Relaxed surfaces of YBi (P-6m2)

Miller indices refer to the conventional cell with roughly a = 4.3 Å, c = 4.0 Å. A slab's termination, or an adsorbate's site, needn't be the most stable one. Unless it was free, the lattice is the bulk crystal's, which may come from another functional.

A (11-22) slab (11 Bi and 11 Y atoms), relaxed in r2SCAN:
22
Lattice="5.9009 0 0 0 7.5345 0 0 0 29.9964" pbc="T T F"
Bi 4.824 4.861 7.508
Y 1.896 3.999 7.899
Bi 2.762 1.213 8.954
Y 5.753 7.462 9.142
Y 4.352 3.722 10.545
Bi 1.356 5.078 10.716
Y 2.675 0.06 12.015
Bi 5.614 1.247 12.05
Bi 4.052 5.025 13.485
Y 1.095 3.772 13.579
Bi 2.438 1.239 14.998
Y 5.388 7.503 14.998
Y 3.78 3.772 16.418
Bi 0.824 5.025 16.511
Bi 5.162 1.247 17.947
Y 2.201 0.06 17.982
Bi 3.519 5.078 19.281
Y 0.523 3.722 19.451
Y 5.023 7.462 20.855
Bi 2.113 1.213 21.043
Y 2.979 3.999 22.098
Bi 0.051 4.861 22.488

A (10-11) slab (6 Bi and 6 Y atoms), relaxed in r2SCAN with the first 4 atoms held:
12
Lattice="4.3501 0 0 2.175 5.4854 0 0 0 29.4479" pbc="T T F"
Bi 4.35 0.897 13.127
Y 2.175 3.209 13.583
Bi 4.35 3.796 15.865
Y 4.35 0.622 16.321
Bi 2.175 0.559 7.589
Y 4.35 2.888 8.162
Bi 2.175 3.482 10.426
Y 2.175 0.315 10.775
Bi 2.175 1.266 18.567
Y 4.35 3.548 19.081
Y 2.175 0.852 21.535
Bi 2.175 4.109 21.568

A (20-21) slab (9 Bi and 9 Y atoms), relaxed in r2SCAN with the first 6 atoms held:
18
Lattice="4.3501 0 0 2.175 8.8194 0 0 0 29.209" pbc="T T F"
Y 2.175 1.996 12.759
Bi 2.175 8.476 13.043
Y 2.175 5.601 14.463
Bi 4.35 3.262 14.746
Y 4.35 0.387 16.166
Bi 4.35 6.867 16.45
Bi 4.35 6.17 7.871
Y 2.175 8.279 8.047
Bi 2.175 1.281 9.421
Y 4.35 3.617 9.53
Y 4.35 7.186 11.079
Bi 2.175 4.856 11.398
Y 4.35 4.063 17.932
Bi 2.175 1.678 17.971
Y 4.35 7.601 19.746
Bi 2.175 5.267 19.983
Y 2.175 2.323 20.967
Bi 4.35 0.313 21.515

A (21-31) slab (12 Bi and 12 Y atoms), relaxed in r2SCAN with the first 10 atoms held:
24
Lattice="5.9009 0 0 -2.1161 8.2576 0 0 0 31.1679" pbc="T T F"
Bi -0.769 7.274 12.79
Y 1.091 2.205 13.014
Bi 4.041 1.632 14.131
Y 3.785 4.82 14.355
Bi 0.834 4.247 15.472
Y 0.578 7.436 15.696
Bi 3.528 6.863 16.813
Y 5.388 1.794 17.037
Bi 2.438 1.221 18.154
Y 2.181 4.409 18.378
Bi -0.606 6.221 7.713
Y 2.338 6.521 8.631
Bi 4.537 1.347 9.612
Y 1.533 0.327 9.742
Y -0.682 4.894 10.51
Bi 2.274 4.426 11.161
Y 2.197 7.586 11.999
Bi -0.79 3.992 19.233
Y -1.126 7.128 19.872
Bi 1.874 6.656 20.67
Y 3.562 1.663 21.134
Bi 0.638 1.139 22.116
Y 0.361 4.131 22.124
Bi 3.262 4.769 22.73

A (30-31) slab (26 Bi and 26 Y atoms), relaxed in r2SCAN with the first 24 atoms held:
52
Lattice="4.3501 0 0 0 25.0814 0 0 0 31.4697" pbc="T T F"
Y 2.175 2.671 12.441
Y 0 15.212 12.441
Bi 0 0.393 13.04
Bi 2.175 12.933 13.04
Y 2.175 6.474 13.639
Y 0 19.015 13.639
Bi 0 4.196 14.238
Bi 2.175 16.736 14.238
Y 2.175 10.277 14.837
Y 0 22.818 14.837
Bi 0 7.999 15.435
Bi 2.175 20.539 15.435
Y 0 1.54 16.034
Y 2.175 14.08 16.034
Bi 0 11.802 16.633
Bi 2.175 24.342 16.633
Y 0 5.343 17.232
Y 2.175 17.883 17.232
Bi 2.175 3.064 17.831
Bi 0 15.605 17.831
Y 0 9.146 18.43
Y 2.175 21.686 18.43
Bi 2.175 6.867 19.029
Bi 0 19.408 19.029
Bi 2.175 20.55 7.311
Y 0 22.518 8.321
Bi 2.175 24.765 8.637
Y 2.175 15.428 9.213
Bi 0 13.357 9.413
Bi 2.175 3.975 9.573
Y 0 1.645 9.702
Y 2.175 19.659 10.139
Bi 0 17.461 10.37
Y 0 5.708 10.908
Bi 2.175 8.593 11.438
Y 0 11.067 11.433
Bi 0 21.499 11.615
Y 2.175 23.753 11.559
Y 2.175 0.311 19.748
Y 0 13.083 19.669
Bi 2.175 10.771 20.034
Bi 0 23.139 20.283
Y 2.175 4.163 20.867
Bi 0 2.022 21.137
Y 0 16.855 21.066
Bi 2.175 14.596 21.524
Bi 0 6.203 21.847
Y 0 20.484 21.899
Y 2.175 8.417 22.17
Bi 2.175 18.568 22.702
Y 2.175 11.904 22.976
Bi 0 10.012 23.88
